Relaxed structures: Pnma ZrGe(001) on P-6m2 NbN(10-11)

2 cells of ZrGe(001) on 5 of NbN(10-11), with [010] along [10-1-2]; the film is strained by +4.1% and −1.5% in the plane and −0.3% along its normal. The learned potential PET-MAD placed the film on the substrate, for up to three pairs of terminations. DFT then relaxed up to 6 Å on each side of the interface, with the rest of the substrate held and the rest of the film rigid, and the same atoms of each slab alone.

The interface (20 Ge, 35 N, 35 Nb and 20 Zr atoms), relaxed in r2SCAN+rVV10:
110
Lattice="0 7.6866 0 -7.3701 3.8433 0 0 0 40.32" pbc="T T F"
N -2.948 2.883 7.386
N 0 2.883 7.386
N -4.422 6.727 7.386
N -1.474 6.727 7.386
N -5.896 10.57 7.386
Nb -1.467 1.405 7.632
Nb -5.889 5.249 7.632
Nb -2.941 5.249 7.632
Nb -7.363 9.092 7.632
Nb -4.415 9.092 7.632
N -7.369 4.689 9.211
N -4.421 4.689 9.211
N -1.473 4.689 9.211
N -5.895 8.533 9.211
N -2.947 8.533 9.211
Nb -2.946 3.038 9.507
Nb -7.368 6.882 9.507
Nb -4.42 6.881 9.507
Nb -1.472 6.881 9.507
Nb -5.894 10.725 9.507
N -4.422 2.537 11.123
N -1.474 2.537 11.123
N -5.896 6.381 11.123
N -2.948 6.381 11.123
N 0 6.381 11.123
Nb -7.369 4.747 11.436
Nb -4.421 4.747 11.436
Nb -1.473 4.747 11.436
Nb -5.895 8.59 11.436
Nb -2.947 8.59 11.436
N -5.896 4.238 13.026
N -2.948 4.238 13.026
N 0 4.238 13.026
N -4.422 8.081 13.026
N -1.474 8.081 13.026
Nb -4.422 2.599 13.344
Nb -1.474 2.599 13.344
Nb -5.896 6.442 13.344
Nb -2.948 6.442 13.344
Nb 0 6.442 13.344
N -2.955 2.09 14.936
N -7.368 5.937 14.933
N -4.426 5.939 14.932
N -1.478 5.936 14.93
N -5.895 9.777 14.943
Nb -5.896 4.29 15.248
Nb -2.954 4.292 15.246
Nb -1.479 8.143 15.246
Nb -7.367 8.143 15.251
Nb -4.425 8.143 15.255
N -1.481 3.805 16.797
N -2.95 7.648 16.831
N -7.364 11.489 16.818
N -4.428 3.777 16.86
N -5.903 7.647 16.881
Nb -2.964 2.144 17.194
Nb -7.362 5.993 17.158
Nb -4.433 6 17.163
Nb -1.486 5.999 17.15
Nb -5.888 9.828 17.211
N -5.895 5.547 18.646
N -2.97 5.562 18.614
N -4.427 9.355 18.719
N -1.432 1.663 18.799
N -0.041 5.502 18.825
Nb -7.302 3.839 19
Nb -1.508 3.846 18.961
Nb -4.413 3.901 19.131
Nb -2.995 7.678 19.084
Nb -5.921 7.664 19.164
Zr -0.785 1.859 21.096
Zr -0.599 5.643 21.113
Ge -2.684 3.81 21.295
Ge -6.059 3.792 21.375
Ge -2.547 7.535 21.561
Ge -6.311 7.564 22.102
Zr -4.344 9.486 22.234
Zr -4.34 5.676 22.342
Zr -1.607 3.721 23.804
Ge -6.998 5.623 23.821
Ge -6.998 9.535 23.83
Zr -1.606 7.586 23.95
Ge -3.376 1.823 24.878
Ge -3.354 5.648 24.917
Zr -5.381 3.737 25.014
Zr -5.385 7.58 25.034
Zr -0.659 1.815 26.457
Zr -0.659 5.658 26.457
Ge -2.667 3.732 26.586
Ge -2.667 7.576 26.586
Ge -6.353 3.732 27.608
Ge -6.353 7.575 27.608
Zr -4.346 5.662 27.736
Zr -4.346 9.505 27.736
Zr -1.679 3.742 29.148
Zr -1.679 7.585 29.148
Ge -7.042 5.662 29.259
Ge -7.042 9.506 29.259
Ge -3.316 1.822 30.333
Ge -3.316 5.666 30.333
Zr -5.339 3.741 30.38
Zr -5.339 7.584 30.38
Zr -0.662 1.822 31.816
Zr -0.662 5.666 31.816
Ge -2.602 3.743 32.382
Ge -2.602 7.586 32.382
Zr -4.508 5.666 32.899
Zr -4.508 9.509 32.899
Ge -6.41 3.745 32.964
Ge -6.41 7.589 32.964

The strained slab of Pnma ZrGe(001) alone (20 Ge and 20 Zr atoms), relaxed in r2SCAN+rVV10:
40
Lattice="0 7.6866 0 -7.3701 3.8433 0 0 0 25.6" pbc="T T F"
Ge -2.772 3.746 6.881
Ge -2.772 7.589 6.881
Zr -0.91 1.827 6.979
Zr -0.91 5.67 6.979
Ge -6.388 3.753 7.751
Ge -6.388 7.596 7.751
Zr -4.323 5.668 8.095
Zr -4.323 9.511 8.095
Zr -1.669 3.744 9.502
Zr -1.669 7.588 9.502
Ge -7.05 5.668 9.597
Ge -7.05 9.511 9.597
Ge -3.379 1.824 10.651
Zr -5.403 3.747 10.713
Ge -3.379 5.667 10.651
Zr -5.403 7.591 10.713
Zr -0.688 1.83 12.162
Zr -0.688 5.673 12.162
Ge -2.696 3.747 12.291
Ge -2.696 7.591 12.291
Ge -6.381 3.747 13.313
Ge -6.381 7.59 13.313
Zr -4.375 5.677 13.441
Zr -4.375 9.52 13.441
Zr -1.708 3.757 14.853
Zr -1.708 7.6 14.853
Ge -7.071 5.677 14.964
Ge -7.071 9.521 14.964
Ge -3.345 1.837 16.038
Ge -3.345 5.681 16.038
Zr -5.368 3.756 16.085
Zr -5.368 7.599 16.085
Zr -0.691 1.837 17.521
Zr -0.691 5.68 17.521
Ge -2.63 3.758 18.087
Ge -2.63 7.601 18.087
Zr -4.537 5.681 18.604
Zr -4.537 9.524 18.604
Ge -6.439 3.76 18.669
Ge -6.439 7.603 18.669
